Relaxed structures: P-3m1 MgI2(0001) on Pnma LaCrO3(110)

7 cells of MgI2(0001) on 2 of LaCrO3(110), with [5-4-10] along [1-11]; the film is strained by +0.3% and −0.4% in the plane and +0.3% along its normal. The learned potential PET-MAD placed the film on the substrate, for up to three pairs of terminations. DFT then relaxed up to 6 Å on each side of the interface, with the rest of the substrate held and the rest of the film rigid, and the same atoms of each slab alone.

The interface (36 Cr, 42 I, 36 La, 21 Mg and 108 O atoms), relaxed in r2SCAN+rVV10:
243
Lattice="5.5128 9.4778 0 -5.5128 9.4778 0 0 0 53.76" pbc="T T F"
O -3.167 6.499 6.917
O 2.346 6.499 6.917
O -1.01 4.201 7.047
La 0.073 6.353 7.019
O -1.01 13.678 7.047
La 0.073 15.831 7.019
O -0.885 8.427 7.132
O 4.628 8.427 7.132
Cr -2.513 7.855 7.983
Cr 2.999 7.855 7.983
Cr 0 3.235 8.169
Cr 0 12.713 8.169
O -4.133 11.607 8.606
O 1.38 11.607 8.606
La -0.03 9.526 9.046
La 5.483 9.526 9.046
La -2.601 4.649 9.053
O 0.56 4.786 9.12
O -1.492 6.713 9.15
O -4.311 7.484 9.134
O 1.202 7.484 9.134
La -2.601 14.127 9.053
O 0.56 14.264 9.12
O -1.492 16.191 9.15
O -2.469 9.383 9.159
O 3.043 9.383 9.159
O -1.28 2.501 9.348
O -1.28 11.979 9.348
Cr -2.814 11.056 10.111
Cr 2.699 11.056 10.111
Cr 0.064 6.324 10.255
Cr 0.064 15.801 10.255
O -4.255 10.161 11.082
O 1.257 10.161 11.082
La -2.79 7.976 11.234
La 2.723 7.976 11.234
O -3.142 12.677 11.212
O 2.37 12.677 11.212
O -1.195 5.186 11.295
O -1.195 14.664 11.295
O 1.537 5.876 11.434
O -0.366 7.885 11.377
O 1.537 15.354 11.434
O -0.366 17.363 11.377
La -0.031 3.071 11.466
La -0.031 12.549 11.466
O -1.504 10.421 11.563
O 4.008 10.421 11.563
Cr 0 9.471 12.444
Cr -2.756 14.21 12.444
Cr 2.756 14.21 12.444
Cr 0 18.949 12.444
O -4.004 8.522 13.287
O 1.509 8.522 13.287
O 0.384 1.598 13.526
O -1.509 3.632 13.502
La 0.026 6.376 13.47
O 0.384 11.076 13.526
O -1.509 13.109 13.502
La 0.026 15.854 13.47
O 1.247 4.254 13.62
O -2.373 6.287 13.596
O 3.14 6.287 13.596
O 1.247 13.732 13.62
La -2.73 10.987 13.652
La 2.783 10.987 13.652
O -1.247 8.841 13.835
O 4.266 8.841 13.835
Cr 0 3.153 14.678
Cr -2.756 7.892 14.678
Cr 2.756 7.892 14.678
Cr 0 12.631 14.678
O 1.247 6.944 15.521
O 1.247 16.422 15.521
La -2.783 4.798 15.704
La 2.73 4.798 15.704
O -1.247 11.531 15.736
O 4.266 11.531 15.736
O -0.384 4.709 15.83
O -3.14 9.497 15.76
O 2.373 9.497 15.76
O -0.384 14.187 15.83
O 1.509 2.675 15.853
La -0.026 9.408 15.885
O 1.509 12.153 15.853
La -0.026 18.886 15.885
O -1.509 7.262 16.068
O 4.004 7.262 16.068
Cr 0 6.314 16.911
Cr -2.756 11.053 16.911
Cr 2.756 11.053 16.911
Cr 0 15.792 16.911
O 1.509 5.365 17.754
O 1.509 14.843 17.754
La 0.026 3.219 17.937
La 0.026 12.697 17.937
O 0.384 7.919 17.993
O -1.509 9.953 17.97
O 4.004 9.953 17.97
O 0.384 17.397 17.993
La -2.73 7.83 18.119
La 2.783 7.83 18.119
O -4.266 10.575 18.087
O 1.247 10.575 18.087
O -2.373 12.608 18.063
O 3.14 12.608 18.063
O -1.247 5.684 18.302
O -1.247 15.162 18.302
Cr 0 9.474 19.145
Cr -2.756 14.213 19.145
Cr 2.756 14.213 19.145
Cr 0 18.952 19.145
O 1.247 3.787 19.988
O 1.247 13.265 19.988
O -3.14 6.34 20.227
O 2.373 6.34 20.227
O -1.247 8.374 20.203
O 4.266 8.374 20.203
La -2.783 11.119 20.171
La 2.73 11.119 20.171
O -0.384 1.552 20.297
O -4.004 8.996 20.32
O 1.509 8.996 20.32
O -0.384 11.03 20.297
La -0.026 6.252 20.352
La -0.026 15.729 20.352
O -1.509 4.105 20.535
O -1.509 13.583 20.535
Cr -0.002 3.147 21.369
Cr -2.775 7.89 21.405
Cr 2.737 7.888 21.409
Cr -0.003 12.625 21.367
O -4.016 11.666 22.237
O 1.493 11.656 22.237
La -0.009 0.071 22.361
O -1.544 6.765 22.444
La -0.001 9.547 22.365
O -1.54 16.24 22.434
O 0.354 4.738 22.475
O 1.175 7.428 22.527
O 0.36 14.22 22.464
O 1.178 16.913 22.523
O -2.395 9.419 22.587
O 3.115 9.41 22.597
La -2.727 14.135 22.571
La 2.786 14.131 22.569
O -1.262 2.474 22.714
O -1.267 11.96 22.709
Cr -0.041 6.299 23.586
Cr -0.04 15.778 23.574
Cr -2.716 11.061 23.662
Cr 2.797 11.053 23.667
O 1.227 10.149 24.51
O -4.289 10.161 24.49
O -3.096 12.724 24.593
O 2.414 12.715 24.577
O 1.557 15.379 24.64
La 0.048 3.08 24.738
O -1.196 5.138 24.722
O 1.552 5.905 24.656
La 0.04 12.545 24.735
O -1.196 14.616 24.702
O -0.489 17.35 24.739
O -0.49 7.857 24.755
La -2.866 8.011 24.782
La 2.64 8.002 24.825
O -1.43 10.467 25.032
O 4.081 10.476 25.049
Cr 0.032 9.383 25.686
Cr 0.041 18.873 25.669
Cr 2.591 4.822 25.774
Cr 2.576 14.274 25.763
O 0.96 13.697 26.642
O 0.975 4.25 26.67
O -4.397 8.398 26.73
O -2.373 6.26 26.818
La -0.069 6.256 26.829
O 3.205 6.306 26.789
O 1.042 8.378 26.787
La 0.001 15.761 26.78
I -1.51 3.914 29.754
I -2.293 7.954 29.787
I 4.765 9.278 29.78
I 0.83 10.665 29.782
I -3.074 12.023 29.765
I 1.666 6.607 29.886
I 0.055 14.711 29.984
Mg -3.867 9.771 31.417
Mg 3.189 11.109 31.427
Mg 0.864 4.323 31.461
Mg -3.018 5.714 31.511
Mg 0.04 8.414 31.475
Mg -0.757 12.379 31.521
Mg 4.01 7.085 31.597
I 0.053 2.073 33.098
I 1.655 12.907 33.142
I -0.71 6.132 33.169
I 2.407 8.883 33.167
I -1.531 10.184 33.179
I -2.309 14.244 33.186
I 0.883 17.013 33.168
I -1.525 3.883 36.719
I 1.625 6.591 36.719
I -2.312 7.945 36.719
I 4.776 9.299 36.719
I 0.838 10.652 36.719
I -3.1 12.006 36.719
I 0.05 14.714 36.719
Mg 0.838 4.334 38.389
Mg -3.1 5.688 38.389
Mg 3.988 7.042 38.389
Mg 0.05 8.396 38.389
Mg -3.887 9.75 38.389
Mg 3.2 11.104 38.389
Mg -0.737 12.458 38.389
I 0.05 2.077 40.059
I -0.737 6.139 40.059
I 2.413 8.847 40.059
I -1.525 10.201 40.059
I 1.625 12.909 40.059
I -2.312 14.263 40.059
I 0.838 16.971 40.059
I -1.534 3.888 43.585
I 1.617 6.596 43.585
I -2.321 7.95 43.585
I 4.767 9.304 43.585
I 0.829 10.658 43.585
I -3.109 12.012 43.585
I 0.041 14.72 43.585
Mg 0.828 4.339 45.247
Mg -3.11 5.693 45.247
Mg 3.978 7.047 45.247
Mg 0.041 8.401 45.247
Mg -3.897 9.755 45.247
Mg 3.191 11.109 45.247
Mg -0.747 12.463 45.247
I 0.042 2.08 46.903
I -0.746 6.142 46.903
I 2.404 8.85 46.903
I -1.534 10.204 46.903
I 1.617 12.912 46.903
I -2.321 14.266 46.903
I 0.829 16.974 46.903

The strained slab of P-3m1 MgI2(0001) alone (42 I and 21 Mg atoms), relaxed in r2SCAN+rVV10:
63
Lattice="5.5128 9.4778 0 -5.5128 9.4778 0 0 0 30.24" pbc="T T F"
I -1.517 3.886 6.611
I 1.634 6.594 6.613
I -2.303 7.95 6.611
I 4.785 9.303 6.613
I 0.848 10.659 6.614
I -3.091 12.011 6.613
I 0.059 14.719 6.612
Mg 0.846 4.34 8.273
Mg -3.092 5.697 8.271
Mg 3.997 7.049 8.273
Mg 0.058 8.404 8.272
Mg -3.879 9.758 8.273
Mg 3.209 11.111 8.274
Mg -0.729 12.466 8.272
I 0.056 2.082 9.935
I -0.732 6.143 9.933
I 2.419 8.851 9.933
I -1.518 10.208 9.933
I 1.632 12.915 9.932
I -2.306 14.267 9.935
I 0.844 16.975 9.934
I -1.522 3.883 13.446
I 1.629 6.591 13.446
I -2.309 7.945 13.446
I 4.779 9.299 13.446
I 0.841 10.653 13.446
I -3.097 12.007 13.446
I 0.054 14.715 13.446
Mg 0.841 4.335 15.116
Mg -3.097 5.689 15.116
Mg 3.991 7.043 15.116
Mg 0.053 8.397 15.116
Mg -3.884 9.75 15.116
Mg 3.204 11.104 15.116
Mg -0.734 12.458 15.116
I 0.053 2.078 16.786
I -0.734 6.14 16.786
I 2.416 8.848 16.786
I -1.522 10.202 16.786
I 1.629 12.91 16.786
I -2.309 14.264 16.786
I 0.841 16.972 16.786
I -1.531 3.888 20.311
I 1.62 6.596 20.311
I -2.318 7.95 20.311
I 4.77 9.304 20.311
I 0.832 10.658 20.311
I -3.106 12.012 20.311
I 0.045 14.72 20.311
Mg 0.831 4.34 21.974
Mg -3.106 5.694 21.974
Mg 3.982 7.048 21.974
Mg 0.044 8.402 21.974
Mg -3.894 9.756 21.974
Mg 3.194 11.11 21.974
Mg -0.744 12.464 21.974
I 0.045 2.081 23.629
I -0.743 6.143 23.629
I 2.407 8.851 23.629
I -1.53 10.205 23.629
I 1.62 12.913 23.629
I -2.318 14.267 23.629
I 0.832 16.975 23.629

The interface (36 Cr, 42 I, 36 La, 21 Mg and 108 O atoms), relaxed in r2SCAN+rVV10:
243
Lattice="5.5128 9.4778 0 -5.5128 9.4778 0 0 0 53.76" pbc="T T F"
O -2.915 8.727 6.623
O 2.598 8.727 6.623
La -2.633 10.952 6.986
La 2.88 10.952 6.986
O -0.245 1.437 7.188
O -0.245 10.915 7.188
O -1.804 3.73 7.316
O -1.804 13.208 7.316
Cr -0.201 3.101 8.14
Cr -0.201 12.579 8.14
Cr -2.746 7.885 8.161
Cr 2.767 7.885 8.161
O -3.911 11.728 8.871
O 1.602 11.728 8.871
O 0.391 4.641 9.13
O -1.577 6.808 9.072
O 3.936 6.808 9.072
O 0.391 14.118 9.13
O -4.248 7.441 9.191
O 1.265 7.441 9.191
O -2.361 9.504 9.184
O 3.152 9.504 9.184
La -5.452 9.571 9.152
La 0.061 9.571 9.152
La -2.717 14.068 9.243
La 2.796 14.068 9.243
O -1.182 2.435 9.635
O -1.182 11.913 9.635
Cr -0.001 6.284 10.129
Cr -0.001 15.762 10.129
Cr -2.751 11.056 10.357
Cr 2.762 11.056 10.357
O -4.263 10.12 11.148
O 1.249 10.12 11.148
O -1.269 5.257 11.325
O -1.269 14.735 11.325
La -2.761 7.889 11.356
O -0.354 7.859 11.399
La 2.752 7.889 11.356
O -3.122 12.639 11.43
O 2.39 12.639 11.43
O -0.354 17.336 11.399
La -0.006 3.15 11.548
O 1.472 5.801 11.452
La -0.006 12.628 11.548
O 1.472 15.278 11.452
O -1.537 10.353 11.725
O 3.976 10.353 11.725
Cr 0 9.471 12.531
Cr -2.756 14.21 12.531
Cr 2.756 14.21 12.531
Cr 0 18.949 12.531
O -4.004 8.522 13.374
O 1.509 8.522 13.374
O 0.384 1.598 13.613
O -1.509 3.632 13.589
La 0.026 6.376 13.557
O 0.384 11.076 13.613
O -1.509 13.109 13.589
La 0.026 15.854 13.557
O 1.247 4.254 13.707
O -2.373 6.287 13.683
O 3.14 6.287 13.683
La -2.73 10.987 13.739
La 2.783 10.987 13.739
O 1.247 13.732 13.707
O -1.247 8.841 13.922
O 4.266 8.841 13.922
Cr 0 3.153 14.765
Cr -2.756 7.892 14.765
Cr 2.756 7.892 14.765
Cr 0 12.631 14.765
O 1.247 6.944 15.608
O 1.247 16.422 15.608
La -2.783 4.798 15.791
La 2.73 4.798 15.791
O -3.14 9.497 15.847
O 2.373 9.497 15.847
O -1.247 11.531 15.823
O 4.266 11.531 15.823
O 1.509 2.675 15.94
O -0.384 4.709 15.917
O 1.509 12.153 15.94
O -0.384 14.187 15.917
La -0.026 9.408 15.972
La -0.026 18.886 15.972
O -1.509 7.262 16.155
O 4.004 7.262 16.155
Cr 0 6.314 16.998
Cr -2.756 11.053 16.998
Cr 2.756 11.053 16.998
Cr 0 15.792 16.998
O 1.509 5.365 17.841
O 1.509 14.843 17.841
La 0.026 3.219 18.024
La 0.026 12.697 18.024
O 0.384 7.919 18.08
O -1.509 9.953 18.056
O 4.004 9.953 18.056
O 0.384 17.397 18.08
La -2.73 7.83 18.206
La 2.783 7.83 18.206
O -4.266 10.575 18.174
O 1.247 10.575 18.174
O -2.373 12.608 18.15
O 3.14 12.608 18.15
O -1.247 5.684 18.389
O -1.247 15.162 18.389
Cr 0 9.474 19.232
Cr -2.756 14.213 19.232
Cr 2.756 14.213 19.232
Cr 0 18.952 19.232
O 1.247 3.787 20.075
O 1.247 13.265 20.075
O -3.14 6.34 20.314
O 2.373 6.34 20.314
O -1.247 8.374 20.29
O 4.266 8.374 20.29
La -2.783 11.119 20.258
La 2.73 11.119 20.258
O -0.384 1.552 20.384
La -0.026 6.252 20.439
O -4.004 8.996 20.407
O 1.509 8.996 20.407
O -0.384 11.03 20.384
La -0.026 15.729 20.439
O -1.509 4.105 20.622
O -1.509 13.583 20.622
Cr 0.004 3.16 21.467
Cr -2.748 7.893 21.463
Cr 2.758 7.898 21.463
Cr 0.011 12.64 21.487
O 1.566 11.747 22.288
O -3.947 11.75 22.28
La -0.006 0.01 22.444
O -1.474 6.812 22.504
La 0.006 9.496 22.456
O -1.457 16.32 22.496
O 0.355 4.748 22.583
O -4.233 7.387 22.644
O -2.392 9.471 22.6
O 3.107 9.465 22.604
La -2.752 14.21 22.617
O 0.358 14.261 22.554
O 1.276 7.367 22.652
La 2.747 14.194 22.656
O -1.234 2.496 22.869
O -1.201 11.996 22.911
Cr -2.741 11.065 23.667
Cr 2.749 11.053 23.69
Cr 0.003 6.333 23.793
Cr 0.025 15.833 23.765
O -4.35 10.233 24.38
O 1.157 10.197 24.407
La 2.748 7.945 24.7
La -2.797 7.964 24.707
O -1.347 14.789 24.71
La -0.054 3.138 24.823
O -1.34 5.232 24.761
O -0.391 7.956 24.785
O -3.168 12.671 24.777
O -0.338 17.47 24.784
O 1.507 5.779 24.902
O 2.348 12.6 24.883
O 1.545 15.259 24.863
La -0.119 12.582 25.023
O -1.574 10.387 25.161
O 3.942 10.386 25.155
Cr 0.191 9.497 25.833
Cr -5.33 9.579 25.815
Cr -2.676 14.162 25.794
Cr 2.751 14.155 25.884
O 1.794 8.82 26.614
O -3.743 8.885 26.628
O 0.407 1.817 26.777
O 0.383 11.116 26.862
O -1.801 13.129 26.979
La -2.837 11.024 27.058
La 2.64 11.029 27.065
O 2.932 13.318 27.419
I -0.071 16.446 30.047
I -0.885 1.532 30.119
I 2.263 4.231 30.103
I -1.621 5.627 30.097
I 1.502 8.314 30.105
I 0.693 12.377 30.108
I -2.423 9.625 30.178
Mg 3.104 6.516 31.74
Mg 1.524 14.636 31.712
Mg -0.08 3.837 31.774
Mg -0.804 7.781 31.826
Mg -4.852 9.165 31.8
Mg 2.244 10.573 31.811
Mg -1.64 11.943 31.812
I -3.229 7.402 33.441
I -4.033 11.456 33.433
I 3.078 12.833 33.44
I -0.847 14.193 33.43
I 0.766 6.038 33.482
I 3.849 8.757 33.467
I -0.092 10.102 33.48
I -0.851 1.555 37.005
I 2.299 4.263 37.005
I -1.639 5.617 37.005
I 1.511 8.325 37.005
I -2.426 9.679 37.005
I 0.724 12.387 37.005
I -0.064 16.449 37.005
Mg -0.064 3.812 38.675
Mg 3.086 6.52 38.675
Mg -0.851 7.874 38.675
Mg -4.789 9.228 38.675
Mg 2.299 10.582 38.675
Mg -1.639 11.936 38.675
Mg 1.511 14.644 38.675
I 0.724 6.068 40.345
I -3.214 7.422 40.345
I 3.874 8.776 40.345
I -0.064 10.13 40.345
I -4.001 11.484 40.345
I 3.086 12.838 40.345
I -0.851 14.192 40.345
I -0.842 1.55 43.87
I 2.308 4.258 43.87
I -1.63 5.612 43.87
I 1.52 8.32 43.87
I -2.417 9.674 43.87
I 0.733 12.382 43.87
I -0.055 16.444 43.87
Mg -0.054 3.807 45.532
Mg 3.096 6.515 45.532
Mg -0.842 7.869 45.532
Mg -4.779 9.223 45.532
Mg 2.309 10.576 45.532
Mg -1.629 11.931 45.532
Mg 1.521 14.638 45.532
I 0.733 6.066 47.188
I -3.205 7.419 47.188
I 3.883 8.773 47.188
I -0.055 10.127 47.188
I -3.993 11.481 47.188
I 3.095 12.835 47.188
I -0.842 14.189 47.188

The interface (36 Cr, 42 I, 36 La, 21 Mg and 108 O atoms), relaxed in r2SCAN+rVV10:
243
Lattice="5.5128 9.4778 0 -5.5128 9.4778 0 0 0 53.76" pbc="T T F"
O -0.354 1.884 6.88
O -0.354 11.361 6.88
O -3.667 8.998 6.962
O 1.845 8.998 6.962
La -2.622 11.159 7.01
La 2.89 11.159 7.01
O 1.99 3.786 7.138
O 1.99 13.264 7.138
Cr 0.339 3.214 7.935
Cr 0.339 12.692 7.935
Cr -2.783 7.965 8.134
Cr 2.73 7.965 8.134
O -1.505 6.804 8.762
O -1.505 16.281 8.762
La -5.352 9.498 8.964
La 0.161 9.498 8.964
O -4.15 11.509 9.036
O 1.363 11.509 9.036
O -1.473 2.635 9.232
O 0.274 4.64 9.158
O -4.171 7.364 9.24
O 1.342 7.364 9.24
O -2.201 9.474 9.154
O 3.312 9.474 9.154
O -1.473 12.112 9.232
O 0.274 14.117 9.158
La -2.744 14.177 9.185
La 2.768 14.177 9.185
Cr -0.027 6.315 10.091
Cr -0.027 15.792 10.091
Cr -2.719 11.055 10.28
Cr 2.794 11.055 10.28
O -4.158 9.987 11.101
O 1.355 9.987 11.101
O -1.297 5.302 11.245
O -1.297 14.78 11.245
La -0.039 3.14 11.339
La -2.778 7.897 11.317
O -0.385 7.869 11.302
La 2.735 7.897 11.317
O -3.147 12.646 11.342
La -0.039 12.618 11.339
O 2.365 12.646 11.342
O -0.385 17.347 11.302
O 1.461 5.786 11.386
O 1.461 15.264 11.386
O -1.42 10.492 11.595
O 4.093 10.492 11.595
Cr 0 9.471 12.442
Cr -2.756 14.21 12.442
Cr 2.756 14.21 12.442
Cr 0 18.949 12.442
O -4.004 8.522 13.285
O 1.509 8.522 13.285
O 0.384 1.598 13.524
O -1.509 3.632 13.5
La 0.026 6.376 13.468
O 0.384 11.076 13.524
O -1.509 13.109 13.5
La 0.026 15.854 13.468
O 1.247 4.254 13.618
O -2.373 6.287 13.594
O 3.14 6.287 13.594
La -2.73 10.987 13.65
La 2.783 10.987 13.65
O 1.247 13.732 13.618
O -1.247 8.841 13.832
O 4.266 8.841 13.832
Cr 0 3.153 14.676
Cr -2.756 7.892 14.676
Cr 2.756 7.892 14.676
Cr 0 12.631 14.676
O 1.247 6.944 15.519
O 1.247 16.422 15.519
La -2.783 4.798 15.702
La 2.73 4.798 15.702
O -1.247 11.531 15.734
O 4.266 11.531 15.734
O -0.384 4.709 15.827
O -3.14 9.497 15.757
O 2.373 9.497 15.757
O -0.384 14.187 15.827
O 1.509 2.675 15.851
La -0.026 9.408 15.883
O 1.509 12.153 15.851
La -0.026 18.886 15.883
O -1.509 7.262 16.066
O 4.004 7.262 16.066
Cr 0 6.314 16.909
Cr -2.756 11.053 16.909
Cr 2.756 11.053 16.909
Cr 0 15.792 16.909
O 1.509 5.365 17.752
O 1.509 14.843 17.752
La 0.026 3.219 17.935
La 0.026 12.697 17.935
O 0.384 7.919 17.991
O -1.509 9.953 17.967
O 4.004 9.953 17.967
O 0.384 17.397 17.991
La -2.73 7.83 18.117
La 2.783 7.83 18.117
O -4.266 10.575 18.085
O 1.247 10.575 18.085
O -2.373 12.608 18.061
O 3.14 12.608 18.061
O -1.247 5.684 18.299
O -1.247 15.162 18.299
Cr 0 9.474 19.143
Cr -2.756 14.213 19.143
Cr 2.756 14.213 19.143
Cr 0 18.952 19.143
O 1.247 3.787 19.986
O 1.247 13.265 19.986
O -3.14 6.34 20.224
O 2.373 6.34 20.224
O -1.247 8.374 20.201
O 4.266 8.374 20.201
La -2.783 11.119 20.169
La 2.73 11.119 20.169
O -0.384 1.552 20.294
O -4.004 8.996 20.318
O 1.509 8.996 20.318
O -0.384 11.03 20.294
La -0.026 6.252 20.35
La -0.026 15.729 20.35
O -1.509 4.105 20.533
O -1.509 13.583 20.533
Cr -0.035 3.145 21.39
Cr -2.743 7.898 21.362
Cr 2.769 7.897 21.361
Cr -0.036 12.622 21.392
O -4.117 11.605 22.286
O 1.397 11.607 22.28
O -1.468 6.807 22.39
O -1.471 16.278 22.39
O 0.351 4.729 22.503
La 2.739 4.719 22.506
O -4.222 7.328 22.531
O 1.287 7.334 22.529
La -5.463 9.481 22.461
O -2.369 9.456 22.506
La 0.052 9.485 22.461
O 3.143 9.46 22.497
O 0.348 14.205 22.503
La 2.731 14.202 22.499
O -1.39 2.646 22.707
O -1.383 12.114 22.716
Cr 0.018 6.328 23.649
Cr -2.769 11.034 23.57
Cr 2.744 11.037 23.561
Cr 0.017 15.8 23.652
O -0.346 17.452 24.547
O -1.407 5.321 24.596
La 2.788 7.85 24.619
La -2.715 7.854 24.621
O -0.34 7.982 24.561
O -4.033 9.924 24.641
O 1.476 9.93 24.628
O -1.404 14.791 24.613
O 4.235 10.602 24.731
O -3.247 12.622 24.733
O 2.265 12.628 24.737
O -1.293 10.605 24.76
La -0.121 3.19 24.853
O 1.464 5.778 24.869
La -0.127 12.657 24.887
O 1.463 15.262 24.878
Cr -2.693 4.65 25.708
Cr -2.701 14.117 25.719
Cr -0.199 9.495 25.771
Cr 5.302 9.478 25.757
O -1.827 8.894 26.647
O 3.672 8.883 26.619
O 0.371 1.464 26.829
O -1.697 3.605 26.793
La -2.842 10.925 26.828
O 0.423 10.976 26.817
La 2.726 10.957 26.807
O -1.767 13.059 26.833
I 0.218 3.018 29.835
I -0.57 7.079 29.801
I -4.513 8.452 29.781
I 1.764 13.813 29.809
I -2.178 15.201 29.823
I -1.33 11.143 29.941
I 2.559 9.768 29.989
Mg -1.357 4.827 31.454
Mg -2.15 8.847 31.5
Mg 4.997 10.247 31.535
Mg -2.97 12.954 31.53
Mg 0.188 15.653 31.456
Mg 1.748 7.443 31.552
Mg 1.021 11.621 31.627
I -2.954 6.603 33.138
I 0.976 5.249 33.223
I 4.161 7.968 33.17
I 0.201 9.305 33.214
I -3.717 10.664 33.206
I 3.391 12.065 33.205
I -0.591 13.422 33.2
I 0.185 3 36.754
I -0.603 7.061 36.754
I -4.54 8.415 36.754
I 2.547 9.769 36.754
I -1.39 11.123 36.754
I 1.76 13.831 36.754
I -2.178 15.185 36.754
Mg -1.39 4.805 38.424
Mg 1.76 7.513 38.424
Mg -2.178 8.867 38.424
Mg 4.91 10.221 38.424
Mg 0.972 11.575 38.424
Mg -2.965 12.929 38.424
Mg 0.185 15.637 38.424
I 0.972 5.256 40.094
I -2.965 6.61 40.094
I 4.122 7.964 40.094
I 0.185 9.318 40.094
I -3.753 10.672 40.094
I 3.335 12.026 40.094
I -0.603 13.38 40.094
I 0.176 3.005 43.62
I -0.612 7.067 43.62
I -4.549 8.421 43.62
I 2.538 9.774 43.62
I -1.399 11.129 43.62
I 1.751 13.836 43.62
I -2.187 15.19 43.62
Mg -1.4 4.81 45.282
Mg 1.75 7.518 45.282
Mg -2.188 8.872 45.282
Mg 4.9 10.226 45.282
Mg 0.963 11.58 45.282
Mg -2.975 12.934 45.282
Mg 0.175 15.642 45.282
I 0.963 5.259 46.938
I -2.974 6.613 46.938
I 4.114 7.967 46.938
I 0.176 9.321 46.938
I -3.762 10.675 46.938
I 3.326 12.029 46.938
I -0.612 13.383 46.938
